Relaxed surfaces of Nb2Be2O7 (P-1)

Miller indices refer to the conventional cell with roughly a = 4.9 Å, b = 4.9 Å, c = 4.9 Å, alpha = 99.6°, beta = 99.6°, gamma = 99.6°. A slab's termination, or an adsorbate's site, needn't be the most stable one. Unless it was free, the lattice is the bulk crystal's, which may come from another functional.

A (001) slab (6 Be, 6 Nb and 21 O atoms), relaxed in PBEsol:
33
Lattice="5.0134 0 0 -0.9703 5.0277 0 0 0 28.2068" pbc="T T F"
O -0.278 4.54 7.791
Be -0.112 3.044 8.026
O 3.814 1.928 8.282
O 1.181 2.339 8.543
Nb 0.036 0.643 9.078
O 2.967 4.259 9.698
Nb 2.452 2.476 10.025
O 1.489 0.623 10.403
O 4.047 1.779 10.785
O 1.293 3.162 11.362
Be 0.698 4.674 11.707
Be -0.106 2.497 11.957
O -0.735 4.009 12.289
O 2.499 0.394 12.903
O 0.11 1.514 13.221
Nb 3.192 4.758 13.645
O 2.391 3.104 14.103
Nb 1.591 1.45 14.562
O -0.341 4.694 14.986
O 3.253 0.786 15.304
O 0.504 2.199 15.918
Be -0.125 3.711 16.25
Be 4.084 1.534 16.499
O 3.49 3.045 16.845
O 0.735 4.429 17.421
O 4.264 0.557 17.804
Nb 2.331 3.731 18.182
O 1.815 1.948 18.509
Nb 0.703 0.536 19.129
O 3.602 3.868 19.664
O 0.969 4.279 19.925
Be -0.119 3.163 20.181
O 0.047 1.668 20.416

A (103) slab (16 Be, 16 Nb and 56 O atoms), relaxed in PBEsol:
88
Lattice="5.1205 0 0 2.062 16.4027 0 0 0 27.4541" pbc="T T F"
O 5.589 11.995 7.606
O 3.259 13.663 7.835
Be 4.11 12.3 7.864
O 3.184 11.33 8.644
Nb 1.636 12.783 8.775
O 5.683 14.269 8.892
O 4.722 7.259 8.975
O 2.307 8.756 9.065
O 2.549 16.36 9.126
Be 3.222 7.464 9.193
Nb 3.839 15.086 9.262
O 2.322 6.535 10.044
Nb 5.949 7.981 10.127
O 5.022 16.345 10.165
Be 4.582 0.335 10.314
O 4.721 9.467 10.313
Nb 3.084 10.364 10.373
O 6.504 11.736 10.395
O 3.024 13.921 10.397
O 4.144 1.961 10.528
O 1.019 4.344 10.492
Be 2.706 1.384 10.718
O 2.092 9.21 11.535
O 3.952 11.66 11.465
O 1.524 1.87 11.557
Nb 5.105 3.284 11.564
O 3.616 4.458 11.685
Be 5.561 12.046 11.681
Be 3.602 13.235 11.729
Nb 2.088 5.554 11.761
O 5.593 6.963 11.771
O 5.204 13.667 11.842
O 2.033 16.168 11.815
O 3.003 6.901 12.766
Be 2.621 8.521 12.93
O 2.596 13.575 12.908
Nb 6.118 14.937 12.903
O 1.141 4.386 13.007
Be 4.593 7.288 13.029
O 6.141 11.449 13.085
O 4.679 16.13 13.062
O 4.215 8.927 13.162
Nb 1.083 0.89 13.282
O 4.702 2.218 13.297
O 1.599 8.847 14.157
Nb 5.217 10.175 14.172
O 2.085 2.138 14.292
Be 1.708 3.776 14.425
O 5.159 6.678 14.447
O 3.683 11.338 14.392
O 2.221 16.018 14.37
Be 3.679 2.543 14.524
O 5.766 13.892 14.546
Nb 2.244 12.531 14.551
O 3.297 4.163 14.688
O 6.33 11.299 15.64
O 3.159 13.8 15.612
O 0.707 4.102 15.683
Nb 4.212 5.511 15.693
Be 4.76 14.232 15.725
O 2.684 6.607 15.769
Be 2.802 15.421 15.773
O 4.209 1.855 15.919
Nb 1.195 7.78 15.89
O 4.777 9.194 15.897
O 4.411 15.808 15.989
Be 3.595 9.68 16.736
O 2.156 9.103 16.926
O 5.282 6.721 16.962
Nb 3.216 0.701 17.081
O 1.58 1.598 17.141
Be 1.719 10.73 17.14
O 5.338 13.546 17.058
O 6.979 15.731 17.06
Nb 5.472 3.083 17.327
O 3.341 11.122 17.29
O 3.979 4.53 17.41
Nb 4.523 12.381 18.192
Be 3.078 3.6 18.262
O 5.814 11.107 18.328
O 3.994 2.309 18.389
O 1.579 3.805 18.479
O 2.68 13.198 18.562
Nb 6.727 14.684 18.679
O 5.179 16.137 18.81
O 5.103 13.804 19.619
Be 4.252 15.167 19.59
O 2.774 15.472 19.848

A (01-1) slab (12 Be, 12 Nb and 42 O atoms), relaxed in PBEsol:
66
Lattice="6.356 0 0 -2.8336 9.618 0 0 0 26.0199" pbc="T T F"
O 3.552 9.513 7.034
O 2.488 6.933 7.935
O 3.851 2.17 8.084
O 0.856 9.003 8.395
O 2.401 4.194 8.546
Nb 3.066 8.714 8.459
O -0.206 3.574 8.743
Be -0.16 7.896 8.715
Be 1.286 3.135 8.767
Nb 4.36 3.737 9.1
O -1.602 8.105 9.207
O 0.15 6.493 9.27
O 1.584 1.705 9.385
Nb 3.45 0.947 9.47
Nb 1.997 5.972 9.489
O 5.476 0.601 9.776
O 4.108 5.507 9.773
Be -1.264 6.705 10.142
Be 0.345 1.414 10.343
O 4.01 2.65 10.598
O 2.442 7.364 10.623
O 1.408 4.671 10.953
O 0.011 9.603 11.062
O 0.38 2.075 11.741
O -1.032 6.949 11.721
Be 2.706 7.751 12.149
Be 4.158 2.935 12.212
O -1.165 4.155 12.366
O -2.607 8.97 12.414
Nb 0.954 3.826 12.506
Nb -0.469 8.621 12.598
O 2.707 3.186 12.936
O 3.067 6.364 13.044
O 1.28 8.013 12.976
O 4.474 1.573 13.084
Nb -1.54 5.756 13.422
Nb -0.129 0.932 13.513
O 0.598 5.407 13.605
O 1.989 0.604 13.654
Be 3.022 1.824 13.808
Be 1.641 6.626 13.87
O 0.444 2.684 14.279
O -0.977 7.427 14.299
O 4.336 4.774 14.958
O 5.773 0.088 15.067
O 3.17 2.108 15.422
O 1.905 7.013 15.397
Be 0.48 3.345 15.677
Be -0.745 7.672 15.878
O 1.704 4.158 16.244
O 0.239 8.87 16.247
Nb 3.73 3.811 16.55
Nb 2.35 8.405 16.531
O -0.759 3.054 16.635
O -0.407 6.272 16.813
O -2.159 7.884 16.75
Nb 2.821 1.022 16.92
O 1.03 1.185 17.277
Be -0.462 1.624 17.253
Be -1.849 6.481 17.305
O 4.78 0.565 17.474
O 3.491 5.374 17.625
Nb 1.281 5.663 17.561
O 3.33 2.589 17.936
O 1.859 7.444 18.085
O 0.795 4.864 18.986
